Relaxed structures from a DFT study of interstitial Cu at the 30° Shockley partial in Si (Fd-3m)

They can include metastable forms and reference structures, such as a clean host or a free molecule. Learned potentials proposed many of the starting structures, and made any amorphous part.

The defect in the dipole's cell (CuSi576, net moment 1 μB), relaxed in r2SCAN:
577
Lattice="20.5541 -18.8822 0.9265 19.5229 18.8822 -0.7957 0 0 15.3992" pbc="T T T"
Si 11.994 9.029 -0.315
Si 27.566 9.826 -0.267
Si 25.38 6.673 -0.175
Si 25.361 9.022 -0.185
Si 14.235 9.809 -0.201
Si 14.261 12.176 -0.18
Si 16.551 3.532 -0.082
Si 23.223 3.531 -0.066
Si 16.501 5.888 -0.149
Si 23.171 5.883 -0.123
Si 18.726 6.667 -0.121
Si 18.708 9.024 -0.137
Si 20.931 9.806 -0.134
Si 20.941 12.163 -0.106
Si 23.16 12.949 -0.132
Si 16.503 12.952 -0.115
Si 23.195 15.305 -0.066
Si 21.016 2.74 -0.041
Si 16.562 15.311 -0.043
Si 18.804 16.106 -0.018
Si 12.381 -0.411 0.142
Si 18.915 -0.397 0.086
Si 14.553 0.389 0.07
Si 21.119 0.387 0.068
Si 12.424 -2.778 0.267
Si 25.757 -2.746 0.261
Si 28.089 -6.66 0.409
Si 10.289 -6.035 0.434
Si 10.285 -3.726 0.436
Si 30.326 -5.841 0.512
Si 30.336 -3.451 0.461
Si 8.049 -6.725 0.554
Si 5.879 -2.772 0.67
Si 32.605 -2.723 0.826
Si 5.954 -0.392 0.847
Si 3.79 0.41 0.938
Si 39.556 -0.408 1.065
Si 37.366 0.396 1.115
Si 4.066 2.764 1.162
Si 6.334 3.53 1.244
Si 32.82 -0.379 1.255
Si 6.378 5.895 1.32
Si 33.117 3.603 1.419
Si 33.132 5.943 1.475
Si 8.627 6.648 1.52
Si 30.905 2.869 1.628
Si 28.694 6.727 1.614
Si 28.687 9.064 1.632
Si 10.878 9.839 1.583
Si 9.187 -0.624 1.717
Si 10.951 2.694 1.682
Si 13.137 5.88 1.683
Si 26.5 5.898 1.737
Si 15.359 9.029 1.738
Si 13.175 3.516 1.765
Si 26.536 3.546 1.8
Si 19.843 5.881 1.813
Si 15.369 6.667 1.761
Si 22.059 6.665 1.803
Si 22.038 9.017 1.788
Si 17.591 9.809 1.784
Si 24.254 9.8 1.751
Si 24.255 12.149 1.775
Si 17.609 12.168 1.812
Si 19.839 12.953 1.829
Si 17.679 2.744 1.867
Si 24.341 2.743 1.86
Si 19.896 3.526 1.873
Si 19.89 15.31 1.9
Si 22.115 16.107 1.883
Si 15.597 -0.399 2.045
Si 22.259 -0.4 1.993
Si 28.812 -0.398 1.964
Si 11.247 0.368 2.038
Si 17.802 0.391 2.009
Si 24.459 0.39 1.962
Si 17.968 -16.117 2.092
Si 20.192 -15.319 2.076
Si 20.241 -12.962 2.149
Si 20.178 -3.536 2.118
Si 15.727 -2.753 2.131
Si 22.395 -2.753 2.126
Si 15.822 -12.159 2.201
Si 22.471 -12.178 2.168
Si 15.822 -9.809 2.228
Si 22.487 -9.819 2.198
Si 18.038 -9.026 2.192
Si 24.72 -9.041 2.247
Si 18.016 -6.673 2.181
Si 24.708 -6.679 2.227
Si 13.572 -5.904 2.243
Si 20.233 -5.89 2.173
Si 13.528 -3.551 2.193
Si 26.901 -3.53 2.227
Si 30.882 0.598 2.214
Si 11.388 -9.063 2.347
Si 26.94 -5.893 2.306
Si 9.171 -2.884 2.328
Si 29.128 -2.719 2.316
Si 29.202 -9.852 2.406
Si 11.376 -6.725 2.37
Si 31.454 -6.661 2.469
Si 6.943 -5.955 2.499
Si 6.962 -3.617 2.545
Si 33.703 -5.906 2.661
Si 33.75 -3.541 2.735
Si 7.258 0.366 2.697
Si 36.017 -2.774 2.816
Si 2.722 -0.407 2.857
Si 0.533 0.399 2.907
Si 36.291 -0.419 3.03
Si 34.123 0.381 3.113
Si 7.479 2.706 3.152
Si 34.197 2.761 3.3
Si 32.028 6.714 3.419
Si 9.749 3.433 3.538
Si 29.785 3.705 3.536
Si 9.754 5.825 3.48
Si 29.79 6.016 3.537
Si 11.995 9.029 3.536
Si 11.989 6.649 3.581
Si 27.58 9.815 3.585
Si 14.318 2.737 3.732
Si 27.647 2.764 3.72
Si 16.495 5.883 3.703
Si 23.181 5.883 3.725
Si 18.722 6.665 3.73
Si 25.392 6.675 3.674
Si 18.707 9.023 3.712
Si 25.368 9.025 3.665
Si 14.233 9.813 3.651
Si 20.931 9.807 3.716
Si 14.255 12.182 3.674
Si 20.946 12.165 3.743
Si 16.498 12.954 3.74
Si 23.169 12.951 3.716
Si 21.024 2.742 3.808
Si 16.544 3.526 3.771
Si 23.231 3.529 3.783
Si 16.552 15.313 3.816
Si 23.217 15.309 3.779
Si 18.791 16.106 3.838
Si 18.95 -0.396 3.929
Si 25.521 -0.402 3.926
Si 21.151 0.389 3.912
Si 27.692 0.399 3.863
Si 21.278 -16.115 3.994
Si 16.882 -15.315 4.038
Si 23.52 -15.321 4.021
Si 19.057 -2.75 4.032
Si 12.227 -0.428 4.049
Si 14.44 0.387 3.952
Si 16.918 -12.958 4.107
Si 23.577 -12.962 4.096
Si 19.137 -12.172 4.083
Si 19.146 -9.815 4.114
Si 21.37 -9.033 4.12
Si 21.351 -6.677 4.107
Si 16.903 -5.892 4.107
Si 23.576 -5.898 4.136
Si 16.849 -3.539 4.055
Si 23.525 -3.542 4.073
Si 12.416 -2.774 4.124
Si 25.745 -2.748 4.115
Si 25.819 -12.187 4.163
Si 12.509 -9.836 4.242
Si 25.845 -9.82 4.186
Si 14.714 -9.029 4.163
Si 14.693 -6.68 4.156
Si 28.085 -9.04 4.303
Si 28.093 -6.661 4.257
Si 10.245 -5.913 4.292
Si 10.226 -3.553 4.3
Si 30.348 -3.458 4.3
Si 8.046 -6.722 4.407
Si 30.333 -5.845 4.356
Si 5.92 -2.791 4.513
Si 6.134 -0.429 4.636
Si 32.633 -2.737 4.656
Si 3.927 0.392 4.743
Si 30.933 0.603 4.717
Si 39.499 -0.407 4.949
Si 32.988 -0.405 5.01
Si 37.308 0.396 5.011
Si 4.085 2.756 5.002
Si 6.348 3.52 5.077
Si 33.133 3.611 5.246
Si 6.386 5.889 5.162
Si 33.141 5.948 5.319
Si 30.935 2.856 5.364
Si 8.632 6.647 5.366
Si 10.877 9.842 5.434
Si 10.923 2.681 5.548
Si 13.128 5.869 5.537
Si 28.697 6.72 5.5
Si 28.689 9.058 5.501
Si 13.159 3.501 5.619
Si 26.542 3.545 5.647
Si 26.501 5.897 5.595
Si 15.362 6.661 5.611
Si 22.062 6.663 5.65
Si 15.357 9.024 5.586
Si 22.038 9.016 5.637
Si 17.59 9.805 5.634
Si 24.253 9.797 5.601
Si 24.251 12.146 5.63
Si 28.993 -0.359 5.71
Si 17.684 2.745 5.714
Si 24.344 2.744 5.715
Si 19.9 3.528 5.721
Si 19.845 5.882 5.661
Si 17.613 12.164 5.659
Si 19.842 12.952 5.675
Si 19.897 15.31 5.742
Si 22.125 16.108 5.723
Si 17.826 0.392 5.833
Si 24.443 0.391 5.846
Si 17.955 -16.117 5.948
Si 20.183 -15.318 5.931
Si 15.631 -0.4 5.852
Si 22.247 -0.402 5.865
Si 20.237 -12.96 6.002
Si 15.827 -12.155 6.046
Si 22.466 -12.173 6.02
Si 22.488 -9.813 6.049
Si 18.039 -9.025 6.044
Si 18.015 -6.672 6.035
Si 20.232 -5.891 6.025
Si 13.535 -3.555 6.042
Si 20.176 -3.536 5.97
Si 15.732 -2.754 5.973
Si 22.392 -2.755 5.979
Si 11.09 0.349 5.989
Si 15.824 -9.806 6.078
Si 24.722 -9.033 6.098
Si 24.717 -6.67 6.076
Si 13.577 -5.908 6.085
Si 26.921 -3.512 6.073
Si 29.158 -2.692 6.146
Si 11.389 -9.068 6.171
Si 11.38 -6.731 6.171
Si 26.951 -5.88 6.153
Si 29.203 -9.853 6.255
Si 31.448 -6.658 6.323
Si 9.144 -2.873 6.306
Si 6.937 -5.958 6.355
Si 6.944 -3.621 6.425
Si 33.694 -5.899 6.519
Si 33.735 -3.532 6.6
Si 35.998 -2.766 6.674
Si 2.78 -0.404 6.654
Si 0.588 0.399 6.717
Si 7.092 0.395 6.651
Si 36.167 -0.402 6.92
Si 9.142 -0.621 6.962
Si 33.964 0.42 7.017
Si 7.449 2.725 7.022
Si 34.163 2.781 7.156
Si 9.746 5.831 7.334
Si 32.032 6.717 7.266
Si 9.733 3.443 7.395
Si 29.851 3.551 7.369
Si 29.832 5.909 7.379
Si 11.985 6.65 7.432
Si 11.994 9.03 7.385
Si 27.569 9.822 7.432
Si 25.384 6.67 7.525
Si 25.364 9.019 7.515
Si 14.234 9.81 7.499
Si 14.261 12.177 7.519
Si 14.331 2.736 7.577
Si 27.665 2.763 7.563
Si 16.551 3.532 7.618
Si 23.229 3.529 7.633
Si 16.501 5.888 7.551
Si 23.174 5.881 7.577
Si 18.726 6.668 7.579
Si 18.708 9.024 7.563
Si 20.931 9.807 7.566
Si 20.94 12.163 7.594
Si 23.159 12.95 7.568
Si 16.503 12.953 7.584
Si 23.195 15.306 7.634
Si 25.639 -0.396 7.743
Si 27.852 0.416 7.651
Si 21.021 2.74 7.658
Si 16.562 15.312 7.656
Si 18.804 16.107 7.681
Si 21.29 -16.115 7.836
Si 12.379 -0.411 7.842
Si 18.917 -0.397 7.788
Si 14.55 0.389 7.771
Si 21.124 0.387 7.771
Si 16.864 -15.317 7.892
Si 23.53 -15.323 7.86
Si 23.582 -12.963 7.939
Si 19.133 -12.173 7.935
Si 16.842 -3.536 7.907
Si 23.535 -3.535 7.92
Si 19.05 -2.75 7.883
Si 16.911 -12.959 7.959
Si 25.825 -12.192 8.007
Si 19.147 -9.815 7.964
Si 25.847 -9.823 8.033
Si 14.709 -9.032 8.013
Si 21.371 -9.031 7.971
Si 14.684 -6.682 8.008
Si 21.357 -6.674 7.956
Si 16.895 -5.89 7.958
Si 23.584 -5.892 7.985
Si 12.423 -2.778 7.966
Si 25.762 -2.746 7.961
Si 12.496 -9.819 8.092
Si 28.09 -6.659 8.108
Si 10.289 -6.035 8.134
Si 10.285 -3.727 8.136
Si 28.085 -9.04 8.152
Si 30.326 -5.834 8.209
Si 30.332 -3.443 8.153
Si 8.05 -6.727 8.254
Si 5.878 -2.771 8.37
Si 32.605 -2.717 8.523
Si 5.952 -0.39 8.548
Si 3.788 0.411 8.639
Si 39.555 -0.407 8.762
Si 37.366 0.398 8.811
Si 32.835 -0.374 8.947
Si 4.064 2.765 8.861
Si 6.333 3.531 8.943
Si 6.378 5.896 9.02
Si 33.12 3.608 9.124
Si 33.137 5.947 9.172
Si 8.627 6.649 9.22
Si 30.911 2.879 9.34
Si 28.703 6.715 9.305
Si 28.69 9.055 9.329
Si 10.877 9.842 9.283
Si 9.186 -0.624 9.417
Si 10.95 2.694 9.382
Si 13.137 5.88 9.383
Si 26.507 5.896 9.439
Si 15.358 9.03 9.438
Si 24.254 9.8 9.449
Si 13.174 3.517 9.464
Si 26.552 3.543 9.493
Si 19.843 5.881 9.512
Si 15.368 6.668 9.46
Si 22.061 6.664 9.502
Si 22.039 9.017 9.488
Si 17.591 9.809 9.484
Si 24.255 12.149 9.474
Si 17.608 12.169 9.512
Si 19.838 12.953 9.528
Si 17.681 2.744 9.565
Si 24.354 2.743 9.559
Si 19.898 3.526 9.571
Si 19.889 15.311 9.599
Si 22.114 16.107 9.582
Si 15.597 -0.4 9.744
Si 22.282 -0.4 9.688
Si 28.845 -0.373 9.662
Si 11.246 0.368 9.739
Si 17.802 0.391 9.707
Si 24.492 0.39 9.655
Si 17.967 -16.115 9.789
Si 20.192 -15.318 9.775
Si 20.241 -12.961 9.848
Si 20.181 -3.534 9.817
Si 15.726 -2.753 9.83
Si 22.4 -2.753 9.825
Si 15.825 -12.156 9.9
Si 22.471 -12.177 9.867
Si 15.824 -9.807 9.927
Si 22.488 -9.817 9.898
Si 18.04 -9.024 9.892
Si 24.721 -9.038 9.947
Si 18.018 -6.671 9.88
Si 24.712 -6.676 9.927
Si 13.572 -5.905 9.942
Si 20.235 -5.888 9.872
Si 13.528 -3.552 9.893
Si 26.908 -3.524 9.928
Si 30.914 0.621 9.917
Si 11.389 -9.064 10.045
Si 26.943 -5.887 10.006
Si 9.171 -2.884 10.027
Si 29.132 -2.702 10.012
Si 29.202 -9.85 10.106
Si 11.377 -6.726 10.069
Si 31.451 -6.657 10.168
Si 6.942 -5.954 10.197
Si 6.962 -3.616 10.244
Si 33.702 -5.904 10.361
Si 33.748 -3.54 10.433
Si 7.256 0.366 10.397
Si 36.015 -2.773 10.514
Si 2.718 -0.406 10.557
Si 0.528 0.4 10.608
Si 36.293 -0.417 10.727
Si 34.127 0.383 10.807
Si 7.478 2.707 10.851
Si 34.202 2.762 10.999
Si 32.031 6.716 11.117
Si 9.748 3.434 11.238
Si 29.788 3.709 11.234
Si 9.754 5.825 11.179
Si 29.793 6.02 11.239
Si 11.994 9.03 11.235
Si 11.989 6.649 11.28
Si 27.58 9.816 11.278
Si 14.319 2.737 11.43
Si 27.653 2.772 11.425
Si 16.495 5.884 11.401
Si 23.182 5.882 11.424
Si 18.722 6.665 11.429
Si 25.392 6.675 11.37
Si 18.707 9.023 11.411
Si 25.368 9.025 11.363
Si 14.232 9.814 11.351
Si 20.931 9.807 11.415
Si 14.255 12.183 11.374
Si 20.946 12.165 11.442
Si 16.497 12.954 11.439
Si 23.168 12.951 11.415
Si 21.027 2.742 11.505
Si 16.545 3.526 11.469
Si 23.235 3.528 11.479
Si 16.55 15.313 11.514
Si 23.216 15.309 11.478
Si 18.789 16.106 11.538
Si 18.956 -0.395 11.623
Si 25.545 -0.394 11.633
Si 21.161 0.389 11.604
Si 27.724 0.412 11.568
Si 21.277 -16.115 11.693
Si 16.886 -15.314 11.738
Si 23.519 -15.32 11.72
Si 19.058 -2.749 11.731
Si 12.227 -0.428 11.748
Si 14.44 0.387 11.651
Si 16.92 -12.957 11.806
Si 23.577 -12.961 11.795
Si 19.139 -12.171 11.783
Si 19.148 -9.814 11.813
Si 21.371 -9.031 11.819
Si 21.353 -6.674 11.806
Si 16.904 -5.891 11.806
Si 23.58 -5.895 11.836
Si 16.85 -3.538 11.754
Si 23.529 -3.538 11.772
Si 12.416 -2.774 11.823
Si 25.751 -2.743 11.815
Si 25.819 -12.186 11.862
Si 12.51 -9.834 11.94
Si 25.845 -9.818 11.885
Si 14.715 -9.028 11.862
Si 14.694 -6.679 11.855
Si 28.085 -9.038 12.003
Si 28.094 -6.658 11.957
Si 10.246 -5.914 11.99
Si 10.226 -3.553 11.999
Si 30.346 -3.448 12
Si 8.046 -6.721 12.104
Si 30.332 -5.838 12.056
Si 5.919 -2.791 12.212
Si 6.133 -0.429 12.335
Si 32.634 -2.738 12.356
Si 3.925 0.392 12.443
Si 30.962 0.606 12.39
Si 33.005 -0.41 12.711
Si 39.494 -0.407 12.652
Si 37.301 0.396 12.713
Si 4.084 2.756 12.701
Si 6.347 3.52 12.777
Si 6.386 5.888 12.861
Si 33.152 3.617 12.951
Si 33.145 5.954 13.017
Si 30.953 2.878 13.065
Si 8.632 6.646 13.066
Si 10.876 9.842 13.133
Si 10.923 2.681 13.246
Si 13.128 5.869 13.236
Si 28.689 6.734 13.188
Si 28.686 9.069 13.198
Si 13.159 3.501 13.318
Si 26.534 3.55 13.345
Si 26.497 5.902 13.295
Si 15.362 6.661 13.31
Si 22.062 6.664 13.348
Si 15.357 9.024 13.285
Si 22.038 9.016 13.336
Si 17.591 9.805 13.333
Si 24.253 9.798 13.298
Si 24.25 12.146 13.328
Si 29.018 -0.37 13.438
Si 17.685 2.745 13.412
Si 24.34 2.746 13.418
Si 19.9 3.527 13.418
Si 19.845 5.882 13.36
Si 17.612 12.164 13.358
Si 19.842 12.952 13.375
Si 19.896 15.309 13.442
Si 22.124 16.108 13.422
Si 15.633 -0.4 13.549
Si 17.829 0.393 13.528
Si 24.438 0.393 13.539
Si 17.957 -16.117 13.649
Si 20.184 -15.318 13.632
Si 22.245 -0.402 13.561
Si 20.237 -12.96 13.702
Si 15.831 -12.152 13.746
Si 22.467 -12.172 13.72
Si 22.489 -9.812 13.748
Si 18.041 -9.023 13.743
Si 18.016 -6.671 13.734
Si 20.233 -5.89 13.725
Si 13.535 -3.555 13.741
Si 20.177 -3.535 13.669
Si 15.733 -2.753 13.671
Si 22.393 -2.753 13.677
Si 11.091 0.349 13.688
Si 15.826 -9.804 13.777
Si 24.723 -9.032 13.798
Si 24.718 -6.668 13.776
Si 13.577 -5.907 13.784
Si 26.923 -3.506 13.772
Si 11.389 -9.066 13.869
Si 11.38 -6.729 13.87
Si 26.953 -5.876 13.853
Si 29.163 -2.701 13.861
Si 29.203 -9.853 13.954
Si 31.448 -6.657 14.021
Si 9.145 -2.873 14.005
Si 6.937 -5.958 14.053
Si 6.944 -3.621 14.124
Si 33.694 -5.9 14.22
Si 33.736 -3.533 14.3
Si 7.093 0.394 14.35
Si 35.998 -2.767 14.375
Si 2.779 -0.405 14.354
Si 0.586 0.399 14.418
Si 36.163 -0.404 14.628
Si 9.143 -0.621 14.661
Si 33.954 0.417 14.726
Si 7.449 2.725 14.721
Cu 30.225 1.222 14.84
Si 34.168 2.777 14.86
Si 9.747 5.83 15.033
Si 32.042 6.726 14.966
Si 9.733 3.442 15.094
Si 29.823 3.609 15.078
Si 29.829 5.966 15.077
Si 11.985 6.649 15.131
Si 14.332 2.736 15.277
Si 27.642 2.768 15.267
Si 27.815 0.405 15.367
Si 21.29 -16.115 15.536
Si 25.595 -0.397 15.452
Si 16.868 -15.318 15.594
Si 23.531 -15.323 15.56
Si 23.582 -12.964 15.639
Si 19.133 -12.173 15.635
Si 16.842 -3.535 15.607
Si 23.532 -3.535 15.62
Si 19.05 -2.75 15.583
Si 16.91 -12.96 15.659
Si 25.825 -12.193 15.706
Si 19.147 -9.816 15.664
Si 25.846 -9.824 15.732
Si 14.711 -9.029 15.713
Si 21.371 -9.031 15.67
Si 14.685 -6.68 15.708
Si 21.355 -6.674 15.655
Si 16.895 -5.889 15.658
Si 23.582 -5.893 15.685
Si 12.497 -9.811 15.791
Si 28.085 -9.041 15.851
